Relaxed structures from a DFT study of interstitial H near the interface of amorphous HfO2 on amorphous In3GaZn2O8

They can include metastable forms and reference structures, such as a clean host or a free molecule. Learned potentials proposed many of the starting structures, and made any amorphous part.

A periodic cell (Ga10HHf40In30O160Zn20, charge +1), relaxed in r2SCAN:
261
Lattice="11 0 0 0 11 0 0 0 26.6804" pbc="T T T"
In 1.711 9.26 0.232
O 4.384 5.736 0.331
O 5.134 10.952 0.494
Ga 0.835 4.087 0.739
O 3.435 8.238 0.703
In 9.614 1.824 0.933
O 10.513 5.415 0.91
Zn 5.139 1.822 1.083
O 0.331 7.83 1.147
Zn 6.789 7.06 1.21
O 7.023 5.128 1.395
O 8.744 7.333 1.559
O 7.493 9.704 1.607
In 9.745 9.378 1.769
O 0.598 2.625 1.92
In 4.753 9.491 1.945
O 0.758 10.227 1.9
In 1.901 0.98 1.991
O 1.937 5.069 1.969
In 3.647 6.49 2.099
H 7.236 8.994 2.214
In 8.892 5.271 2.346
O 3.61 2.164 2.405
Ga 0.726 6.472 2.398
O 9.283 0.392 2.466
Zn 7.28 0.466 2.51
Zn 5.901 4.074 2.515
O 6.422 2.249 2.577
O 9.156 3.199 2.744
O 5.419 7.596 2.678
O 3.13 10.436 2.961
Zn 3.027 3.792 3.285
O 2.116 7.367 3.26
O 4.594 5.034 3.47
O 5.769 10.646 3.537
O 10.501 5.951 3.661
In 1.546 9.266 3.729
Zn 4.274 0.871 3.842
O 10.283 9.095 3.881
Zn 7.809 2.535 4.017
In 0.008 3.372 3.985
O 7.873 5.621 4.225
O 0.704 1.269 4.261
In 9.948 0.13 4.524
In 5.775 6.606 4.636
In 9.241 7.387 4.668
O 7.293 8.152 4.725
O 1.863 3.964 4.774
O 7.989 0.707 4.899
In 6.626 9.942 5.357
O 3.506 1.346 5.488
O 9.766 3.651 5.612
O 3.837 6.94 5.641
O 7.039 3.126 5.704
O 1.846 9.309 5.776
Ga 8.07 4.689 5.872
In 1.544 1.153 6.235
In 2.615 5.284 6.209
O 6.328 5.576 6.359
O 4.746 9.715 6.352
O 10.652 0.047 6.516
Ga 3.355 8.474 6.537
O 9.867 7.964 6.551
Ga 4.256 0.424 6.918
Zn 5.493 3.606 6.894
In 7.625 1.443 6.965
Zn 0.308 9.175 6.988
O 7.485 10.366 7.201
O 5.567 1.582 7.417
O 8.839 5.328 7.441
O 1.007 5.549 7.446
O 3.831 4.278 7.504
In 10.579 3.986 7.657
O 2.724 0.303 7.896
O 0.856 2.269 7.91
Ga 9.139 7.067 7.948
O 9.083 2.34 8.072
Zn 6.328 6.094 8.181
O 2.842 8.093 8.267
In 10.311 0.588 8.566
O 7.528 7.573 8.743
O 6.333 4.102 8.793
O 0.494 9.769 8.858
Zn 1.465 6.724 8.967
In 7.029 9.691 9.102
O 10.418 7.034 9.28
Zn 5.42 1.323 9.439
Zn 2.122 1.951 9.36
In 2.632 9.801 9.525
In 4.307 4.473 9.573
O 4.978 10.388 9.584
O 7.293 1.21 9.689
In 8.017 3.375 9.748
O 9.054 10.04 9.73
O 10.048 4.253 9.79
O 5.264 6.442 9.831
O 3.982 2.451 9.878
O 2.636 5.657 10.233
Ga 10.512 8.807 10.26
O 10.435 1.213 10.517
O 2.31 0.465 10.735
O 1.339 8.033 10.71
Ga 9.802 5.916 10.778
In 7.005 7.073 11.009
In 3.745 7.207 11.11
O 1.653 2.972 11.19
O 8.004 5.268 11.16
O 6.65 9.104 11.174
In 8.531 0.577 11.252
O 9.167 7.669 11.329
In 10.604 3.044 11.589
O 3.546 9.171 11.594
Ga 5.152 10.137 11.565
O 8.492 2.703 11.76
Zn 0.766 0.395 11.853
In 3.558 1.928 11.93
O 4.058 4.09 12.077
In 2.027 4.8 12.113
O 10.803 9.703 12.079
O 5.435 0.901 12.222
O 10.866 5.248 12.18
O 5.388 6.777 12.54
In 1.339 8.358 12.794
Zn 8.052 4.223 12.899
O 8.071 10.712 13.044
In 9.126 8.806 13.102
O 10.813 1.52 13.153
O 2.585 6.605 13.193
Ga 4.986 5.113 13.256
O 2.603 1.002 13.568
O 5.206 9.866 13.678
O 6.398 4.104 13.792
O 10.706 7.514 13.88
O 1.228 3.942 13.963
Zn 5.867 8.057 13.988
O 7.719 7.704 14.067
Hf 6.361 0.431 14.217
Zn 3.378 10.376 14.336
O 9.193 4.609 14.414
Hf 10.971 5.601 14.385
Zn 9.772 0.731 14.674
Hf 1.179 2.043 14.689
O 2.236 8.778 14.688
O 4.313 5.303 14.994
O 5.194 1.938 15.088
Hf 3.14 6.993 15.347
O 8.076 0.444 15.401
O 0.476 10.956 15.382
Zn 8.283 6.718 15.564
O 10.427 2.439 15.666
O 4.895 7.985 15.677
Hf 5.814 3.904 15.763
O 1.486 5.928 15.844
O 2.458 2.387 16.23
O 5.854 10.774 16.184
O 9.995 5.962 16.267
O 3.113 10.728 16.293
O 7.477 2.811 16.379
Hf 9.246 3.873 16.431
O 6.946 5.456 16.383
Hf 1.359 9.748 16.659
Hf 4.337 1.217 16.842
O 7.638 7.95 17.05
Hf 5.812 8.946 17.205
Hf 7.785 0.925 17.321
O 4.658 3.419 17.347
O 2.517 7.834 17.309
O 10.804 8.298 17.375
O 0.134 4.121 17.6
Hf 0.642 6.426 17.663
O 9.481 10.688 17.66
Hf 2.015 3.323 17.915
O 9.239 2.083 18.25
O 8.617 4.651 18.226
O 5.938 1.283 18.317
Hf 7.067 6.027 18.349
Hf 9.041 8.813 18.33
O 5.3 7.393 18.428
O 4.488 9.906 18.54
O 7.226 10.035 18.527
O 1.293 10.672 18.475
O 3.36 1.889 18.678
O 2.185 5.189 18.73
O 0.891 2.138 19.127
Hf 10.483 0.565 19.227
Hf 3.578 8.146 19.331
Hf 5.232 3.006 19.43
Hf 10.045 3.679 19.431
O 5.975 4.826 19.365
O 10.672 5.873 19.515
O 8.339 7.194 19.494
O 1.464 7.717 19.742
O 10.008 9.483 20.002
Hf 5.912 10.714 20.042
Hf 2.503 0.663 20.077
O 6.819 2.435 20.502
Hf 1.518 5.778 20.643
O 4.516 1.044 20.73
O 9.821 1.939 20.707
O 8.721 4.502 20.75
O 3.612 6.606 20.666
O 2.722 9.693 20.732
O 5.114 9.061 20.937
O 0.64 0.18 21.006
O 0.486 3.989 21.045
O 4.27 3.693 21.132
Hf 9.29 6.352 21.134
Hf 0.7 9.072 21.189
O 7.356 10.688 21.387
O 2.297 1.919 21.71
O 0.093 6.975 21.899
Hf 7.482 3.476 21.984
Hf 0.316 2.137 22.068
O 8.018 7.614 22.1
Hf 4.391 5.489 22.192
O 6.403 5.198 22.383
O 2.259 5.633 22.545
Hf 4.141 2.15 22.634
Hf 3.908 9.129 22.571
Hf 8.198 9.528 22.657
O 1.958 8.558 22.831
O 10.212 9.398 22.799
O 4.177 0.029 23.112
O 8.845 5.367 23.107
O 6.188 2.357 23.26
O 8.899 2.6 23.265
O 4.802 7.358 23.292
O 4.037 4.057 23.623
O 0.6 0.664 23.731
O 0.442 3.239 23.815
Hf 7.246 6.582 23.791
Hf 1.338 6.862 23.818
O 7.25 8.661 24.28
O 8.61 10.911 24.252
O 3.206 1.839 24.548
Hf 9.741 4.18 24.522
Hf 7.531 1.688 24.658
Hf 10.5 10.248 24.684
O 6.135 0.169 24.888
O 10.908 5.907 24.905
O 3.75 9.2 24.865
O 5.761 5.778 25.009
O 2.798 6.309 25.071
Hf 4.128 0.124 25.241
O 0.557 8.497 25.246
Hf 1.184 1.887 25.269
O 8.085 3.461 25.508
O 8.357 6.29 25.513
Hf 3.864 4.302 25.589
Hf 4.476 7.374 25.564
Hf 7.248 9.893 26.054
O 10.858 0.553 26.212
O 10.611 3.119 26.206
O 9.258 9.168 26.247
O 5.282 3.088 26.327
O 2.172 3.513 26.28
Zn 6.733 4.575 26.253
Hf 9.988 7.102 26.345
O 2.416 0.315 26.517
O 7.917 0.906 26.642
O 6.035 8.311 26.617

A periodic cell (Ga10HHf40In30O160Zn20, charge +1), relaxed in r2SCAN:
261
Lattice="11 0 0 0 11 0 0 0 26.6804" pbc="T T T"
O 4.367 5.813 0.321
In 1.73 9.26 0.253
O 5.085 10.953 0.479
Ga 0.824 4.08 0.725
O 3.483 8.283 0.734
In 9.615 1.839 0.948
O 10.494 5.393 0.91
Zn 4.99 1.758 1.09
O 0.412 7.779 1.109
Zn 6.912 7.333 1.314
O 7.034 5.318 1.387
O 7.394 9.652 1.5
O 8.857 7.35 1.62
In 9.616 9.395 1.783
O 0.549 2.626 1.911
O 1.951 5.045 1.946
O 0.693 10.202 1.892
In 1.828 0.952 2.013
Zn 5.743 4.051 2.01
In 4.861 9.494 1.958
In 3.644 6.529 2.092
Zn 7.214 0.44 2.259
O 3.522 2.133 2.423
In 8.866 5.257 2.356
Ga 0.738 6.436 2.366
O 9.227 0.4 2.477
O 6.383 2.244 2.483
O 9.099 3.202 2.784
O 5.438 7.594 2.783
O 3.122 10.397 2.926
Zn 3.009 3.798 3.276
O 4.617 4.969 3.328
O 2.105 7.327 3.282
O 5.766 10.7 3.543
H 7.143 8.416 3.617
O 10.552 5.863 3.651
In 1.537 9.24 3.7
Zn 4.215 0.852 3.831
O 10.29 9.093 3.89
Zn 7.63 2.493 3.957
In 10.968 3.393 3.985
O 0.671 1.276 4.244
O 7.929 5.744 4.282
In 9.913 0.14 4.515
In 5.684 6.411 4.59
O 7.386 8.327 4.556
In 9.382 7.341 4.666
O 1.854 3.919 4.785
O 7.981 0.754 4.954
In 6.584 10.074 5.368
O 3.482 1.322 5.493
O 9.788 3.708 5.65
O 3.814 6.879 5.631
O 7.031 3.16 5.706
O 1.83 9.244 5.757
Ga 8.096 4.694 5.878
In 1.52 1.19 6.218
In 2.576 5.246 6.221
O 4.729 9.691 6.344
O 6.347 5.623 6.356
O 10.65 0.053 6.508
Ga 3.344 8.432 6.516
O 9.821 7.978 6.56
Ga 4.222 0.399 6.925
Zn 5.489 3.58 6.898
In 7.633 1.463 6.988
Zn 0.303 9.182 6.974
O 7.481 10.355 7.201
O 5.56 1.55 7.392
O 3.837 4.272 7.5
O 8.81 5.324 7.483
O 0.986 5.566 7.455
In 10.574 3.996 7.683
O 2.69 0.292 7.895
O 0.857 2.282 7.912
Ga 9.124 7.063 7.968
O 9.094 2.345 8.089
Zn 6.32 6.086 8.193
O 2.849 8.081 8.258
In 10.318 0.584 8.565
O 6.327 4.091 8.781
O 7.513 7.574 8.75
O 0.484 9.757 8.849
Zn 1.467 6.734 8.975
In 7.019 9.685 9.102
O 10.411 7.034 9.286
Zn 5.415 1.314 9.428
Zn 2.118 1.937 9.359
In 2.625 9.786 9.521
In 4.301 4.465 9.577
O 4.971 10.383 9.576
O 7.289 1.217 9.673
O 9.047 10.04 9.726
In 8.015 3.385 9.754
O 10.051 4.253 9.805
O 5.264 6.426 9.842
O 3.98 2.443 9.868
O 2.634 5.653 10.232
Ga 10.505 8.807 10.26
O 10.435 1.208 10.517
O 2.309 0.454 10.731
O 1.34 8.036 10.701
Ga 9.803 5.917 10.789
In 7.005 7.072 11.021
In 3.748 7.196 11.124
In 8.524 0.577 11.243
O 1.655 2.965 11.187
O 8.002 5.265 11.161
O 6.643 9.102 11.171
O 9.163 7.669 11.334
In 10.605 3.037 11.595
O 3.545 9.164 11.59
Ga 5.146 10.134 11.566
O 8.49 2.699 11.759
Zn 0.769 0.392 11.855
In 3.56 1.923 11.925
O 4.064 4.087 12.067
In 2.028 4.793 12.112
O 10.805 9.699 12.074
O 5.436 0.899 12.212
O 10.869 5.246 12.183
O 5.395 6.773 12.546
In 1.345 8.356 12.789
Zn 8.056 4.217 12.905
O 8.069 10.71 13.036
In 9.133 8.809 13.107
O 10.817 1.516 13.154
O 2.594 6.602 13.178
Ga 4.989 5.106 13.257
O 2.607 0.997 13.561
O 5.211 9.866 13.673
O 6.399 4.096 13.79
O 10.714 7.513 13.877
O 1.234 3.937 13.96
Zn 5.875 8.058 13.99
O 7.726 7.699 14.061
Hf 6.367 0.43 14.217
Zn 3.384 10.376 14.335
O 9.201 4.603 14.413
Hf 10.978 5.599 14.386
Zn 9.783 0.728 14.681
Hf 1.188 2.039 14.691
O 2.246 8.774 14.678
O 4.318 5.3 14.993
O 5.201 1.935 15.087
Hf 3.148 6.996 15.348
O 8.085 0.439 15.397
O 0.489 10.951 15.379
Zn 8.291 6.715 15.562
O 10.437 2.435 15.664
O 4.905 7.984 15.675
Hf 5.821 3.901 15.766
O 1.495 5.926 15.837
O 2.469 2.382 16.227
O 5.864 10.772 16.18
O 10.005 5.96 16.264
O 3.123 10.726 16.288
O 7.486 2.808 16.374
Hf 9.257 3.869 16.433
O 6.954 5.454 16.38
Hf 1.37 9.745 16.663
Hf 4.348 1.211 16.845
O 7.651 7.951 17.043
Hf 5.824 8.945 17.202
Hf 7.798 0.924 17.32
O 4.663 3.416 17.346
O 2.525 7.833 17.296
O 10.816 8.297 17.372
O 0.15 4.12 17.594
Hf 0.658 6.426 17.662
O 9.494 10.689 17.656
Hf 2.033 3.324 17.911
O 9.254 2.086 18.241
O 8.63 4.65 18.224
O 5.953 1.284 18.317
Hf 7.08 6.026 18.346
Hf 9.053 8.813 18.327
O 5.314 7.392 18.425
O 4.5 9.908 18.529
O 7.238 10.035 18.523
O 1.304 10.672 18.473
O 3.373 1.887 18.678
O 2.202 5.189 18.725
O 0.907 2.14 19.123
Hf 10.498 0.567 19.223
Hf 3.602 8.147 19.341
Hf 5.244 3.005 19.436
Hf 10.062 3.678 19.428
O 5.985 4.823 19.354
O 10.69 5.872 19.509
O 8.357 7.192 19.484
O 1.485 7.716 19.735
O 10.017 9.486 19.999
Hf 5.921 10.713 20.037
Hf 2.517 0.671 20.085
O 6.835 2.446 20.502
Hf 1.537 5.778 20.641
O 4.532 1.047 20.73
O 9.838 1.939 20.697
O 8.74 4.503 20.746
O 3.628 6.601 20.67
O 2.734 9.7 20.726
O 5.116 9.053 20.915
O 0.653 0.184 21.004
O 0.502 3.987 21.04
O 4.292 3.694 21.146
Hf 9.307 6.354 21.129
Hf 0.713 9.075 21.183
O 7.355 10.689 21.389
O 2.315 1.921 21.722
O 0.111 6.973 21.892
Hf 7.494 3.49 21.983
Hf 0.327 2.14 22.07
O 8.036 7.622 22.079
Hf 4.404 5.49 22.211
O 6.42 5.215 22.369
O 2.27 5.623 22.544
Hf 4.162 2.153 22.649
Hf 3.916 9.129 22.562
Hf 8.226 9.533 22.647
O 1.971 8.55 22.813
O 10.241 9.4 22.795
O 4.194 0.026 23.108
O 8.86 5.383 23.1
O 8.933 2.606 23.242
O 6.21 2.362 23.261
O 4.816 7.372 23.277
O 4.07 4.053 23.649
O 0.633 0.665 23.732
O 0.463 3.243 23.81
Hf 7.258 6.608 23.775
Hf 1.354 6.862 23.814
O 8.639 10.914 24.244
O 7.279 8.669 24.254
Hf 9.757 4.183 24.508
Hf 7.569 1.683 24.64
O 3.257 1.845 24.581
Hf 10.528 10.245 24.686
O 3.716 9.189 24.848
O 6.142 0.205 24.912
O 10.924 5.909 24.9
O 5.758 5.793 24.98
O 2.809 6.286 25.06
Hf 4.128 0.101 25.235
O 0.586 8.496 25.239
Hf 1.196 1.885 25.274
O 8.059 3.49 25.459
O 8.373 6.301 25.514
Hf 3.861 4.355 25.614
Hf 4.491 7.395 25.563
Hf 7.282 9.902 26.077
O 10.854 0.566 26.205
O 10.601 3.119 26.187
Zn 6.884 4.778 26.225
O 9.287 9.153 26.229
O 2.169 3.525 26.267
Hf 10.035 7.112 26.348
O 2.398 0.316 26.507
O 6.044 8.295 26.542
O 7.938 0.955 26.628
O 5.247 3.307 26.659

A periodic cell (Ga10HHf40In30O160Zn20, charge +1), relaxed in r2SCAN:
261
Lattice="11 0 0 0 11 0 0 0 26.6804" pbc="T T T"
O 7.917 1.002 0.001
O 4.35 5.758 0.313
In 1.693 9.276 0.28
O 5.017 0.078 0.514
Ga 0.838 4.114 0.723
O 3.45 8.274 0.7
In 9.692 1.843 0.943
O 10.48 5.407 0.906
Zn 4.877 1.934 1.007
O 0.336 7.819 1.153
O 6.978 5.203 1.441
Zn 6.843 7.285 1.408
O 7.257 9.739 1.519
O 8.776 7.337 1.602
In 9.56 9.366 1.827
Zn 7.26 0.616 1.904
O 0.557 2.668 1.932
In 4.912 9.495 1.857
O 0.699 10.227 1.934
O 1.924 5.097 1.956
In 1.839 0.971 2.065
In 3.651 6.523 2.086
In 8.865 5.237 2.338
O 3.478 2.266 2.361
Ga 0.713 6.485 2.409
O 9.226 0.397 2.452
Zn 5.907 4.021 2.469
O 6.182 2.079 2.697
O 9.047 3.148 2.738
O 5.371 7.606 2.754
O 3.188 10.46 2.899
Zn 2.961 3.893 3.29
O 2.111 7.358 3.278
O 4.6 5.003 3.443
Zn 4.373 1.134 3.733
O 10.51 5.87 3.659
In 1.589 9.28 3.702
O 10.255 9.062 3.888
O 5.541 10.457 3.879
Zn 7.738 2.346 3.99
In 10.963 3.388 3.985
O 0.704 1.262 4.22
O 7.882 5.585 4.226
H 4.765 10.03 4.285
In 9.951 0.107 4.502
In 5.76 6.541 4.655
In 9.266 7.326 4.687
O 1.834 3.921 4.815
O 7.303 8.028 4.884
O 7.992 0.619 4.969
O 3.536 1.292 5.427
In 6.806 9.844 5.523
O 9.76 3.603 5.631
O 7.031 3.065 5.668
O 3.836 6.884 5.672
O 1.89 9.277 5.754
Ga 8.064 4.627 5.85
In 1.569 1.19 6.205
In 2.607 5.244 6.247
O 6.304 5.482 6.365
O 4.798 9.65 6.383
O 10.696 0.052 6.492
O 9.896 7.96 6.553
Ga 3.374 8.431 6.556
Ga 4.272 0.38 6.867
Zn 5.49 3.567 6.895
In 7.637 1.447 6.989
Zn 0.343 9.177 6.963
O 7.596 10.374 7.328
O 5.575 1.532 7.41
O 8.837 5.327 7.404
O 3.813 4.204 7.52
O 0.996 5.54 7.465
In 10.573 3.975 7.669
O 2.744 0.292 7.857
O 0.873 2.268 7.898
Ga 9.149 7.059 7.939
O 9.096 2.327 8.096
Zn 6.369 6.053 8.177
O 2.849 8.076 8.284
In 10.325 0.565 8.555
O 7.535 7.555 8.741
O 6.344 4.067 8.793
O 0.501 9.755 8.845
Zn 1.459 6.715 8.984
In 7.046 9.668 9.177
Zn 2.135 1.952 9.348
O 10.412 7.02 9.283
Zn 5.422 1.289 9.431
In 2.642 9.803 9.508
In 4.32 4.452 9.579
O 4.983 10.361 9.611
O 7.295 1.202 9.726
In 8.018 3.35 9.774
O 10.044 4.245 9.792
O 5.281 6.416 9.826
O 9.075 10.025 9.779
O 3.997 2.43 9.881
O 2.65 5.647 10.233
Ga 10.524 8.792 10.265
O 10.455 1.212 10.504
O 2.316 0.458 10.717
O 1.331 8.012 10.707
Ga 9.803 5.905 10.782
In 7.008 7.043 11.026
In 3.76 7.201 11.091
O 1.667 2.968 11.182
O 8.006 5.243 11.168
O 6.638 9.069 11.214
In 8.565 0.574 11.273
O 9.164 7.649 11.337
In 10.621 3.037 11.589
O 3.53 9.155 11.604
Ga 5.141 10.12 11.591
Zn 0.778 0.383 11.847
O 8.513 2.691 11.782
In 3.563 1.919 11.929
O 4.066 4.077 12.075
In 2.037 4.795 12.113
O 10.816 9.693 12.086
O 5.432 0.889 12.236
O 10.873 5.237 12.179
O 5.383 6.764 12.541
In 1.352 8.349 12.791
Zn 8.06 4.209 12.913
O 10.816 1.506 13.147
In 9.134 8.792 13.104
O 8.078 10.698 13.054
O 2.583 6.593 13.201
Ga 4.986 5.101 13.259
O 2.599 0.987 13.558
O 5.204 9.853 13.682
O 6.4 4.096 13.796
O 10.715 7.505 13.879
O 1.231 3.928 13.958
Zn 5.871 8.045 13.989
O 7.722 7.686 14.061
Hf 6.36 0.425 14.22
Zn 3.377 10.368 14.339
O 9.201 4.604 14.419
Hf 10.98 5.593 14.384
Zn 9.771 0.721 14.67
Hf 1.178 2.031 14.688
O 2.237 8.77 14.691
O 4.314 5.294 14.995
O 5.197 1.934 15.091
Hf 3.142 6.987 15.349
O 8.074 0.452 15.403
O 0.474 10.948 15.38
Zn 8.288 6.713 15.565
O 10.428 2.432 15.662
O 4.898 7.976 15.677
Hf 5.815 3.901 15.768
O 1.491 5.915 15.847
O 2.458 2.382 16.226
O 5.851 10.767 16.18
O 10.001 5.961 16.266
O 3.11 10.726 16.291
O 7.479 2.814 16.384
Hf 9.252 3.87 16.432
O 6.944 5.458 16.383
Hf 1.357 9.742 16.66
Hf 4.335 1.211 16.842
O 7.641 7.952 17.045
Hf 5.814 8.943 17.203
Hf 7.787 0.928 17.323
O 4.652 3.419 17.346
O 2.514 7.832 17.306
O 10.803 8.298 17.373
O 0.134 4.117 17.599
Hf 0.641 6.426 17.66
O 9.481 10.691 17.66
Hf 2.018 3.323 17.91
O 8.62 4.654 18.224
O 5.939 1.283 18.313
O 9.241 2.086 18.25
Hf 7.068 6.027 18.347
Hf 9.041 8.816 18.329
O 5.302 7.394 18.428
O 4.488 9.91 18.532
O 7.227 10.036 18.527
O 1.29 10.672 18.474
O 3.358 1.887 18.673
O 2.183 5.189 18.725
O 0.893 2.139 19.126
Hf 10.483 0.568 19.227
Hf 3.58 8.152 19.329
Hf 5.231 3.005 19.427
Hf 10.047 3.683 19.431
O 5.978 4.823 19.36
O 10.671 5.878 19.511
O 8.338 7.198 19.491
O 1.464 7.723 19.741
O 10.005 9.488 20.002
Hf 5.911 10.715 20.039
Hf 2.501 0.666 20.074
O 6.818 2.433 20.502
Hf 1.519 5.784 20.637
O 3.612 6.602 20.65
O 4.515 1.047 20.723
O 9.82 1.945 20.708
O 8.722 4.507 20.749
O 2.72 9.698 20.729
O 5.108 9.062 20.926
O 0.638 0.184 21.006
O 0.488 3.993 21.04
O 4.268 3.695 21.122
Hf 9.288 6.36 21.131
Hf 0.697 9.079 21.187
O 7.347 10.69 21.396
O 2.298 1.92 21.709
O 0.089 6.988 21.895
Hf 7.484 3.478 21.977
Hf 0.319 2.144 22.066
O 8.021 7.626 22.096
Hf 4.394 5.498 22.182
O 6.407 5.201 22.372
O 2.256 5.649 22.535
Hf 4.141 2.156 22.627
Hf 3.904 9.138 22.567
Hf 8.196 9.538 22.666
O 1.95 8.573 22.83
O 10.206 9.417 22.808
O 4.189 0.038 23.106
O 8.852 5.381 23.101
O 6.184 2.363 23.262
O 8.887 2.604 23.274
O 4.794 7.365 23.27
O 4.031 4.064 23.605
O 0.601 0.669 23.734
O 0.439 3.248 23.805
Hf 7.247 6.585 23.785
Hf 1.332 6.875 23.81
O 7.249 8.65 24.273
O 8.594 10.918 24.291
O 3.213 1.851 24.547
Hf 9.736 4.195 24.52
Hf 7.51 1.722 24.67
Hf 10.501 10.259 24.693
O 3.747 9.203 24.842
O 6.128 0.189 24.941
O 10.911 5.918 24.908
O 5.745 5.789 24.986
O 2.788 6.304 25.051
Hf 4.105 0.124 25.235
Hf 1.188 1.895 25.267
O 0.549 8.508 25.259
O 8.065 3.508 25.495
O 8.36 6.299 25.517
Hf 3.859 4.337 25.568
Hf 4.467 7.384 25.555
Hf 7.263 9.863 26.05
O 10.835 0.58 26.21
O 10.626 3.142 26.192
O 5.309 3.166 26.333
O 2.184 3.518 26.286
Zn 6.775 4.702 26.276
O 9.254 9.17 26.273
Hf 10.005 7.112 26.353
O 2.365 0.319 26.485
O 6.021 8.286 26.578
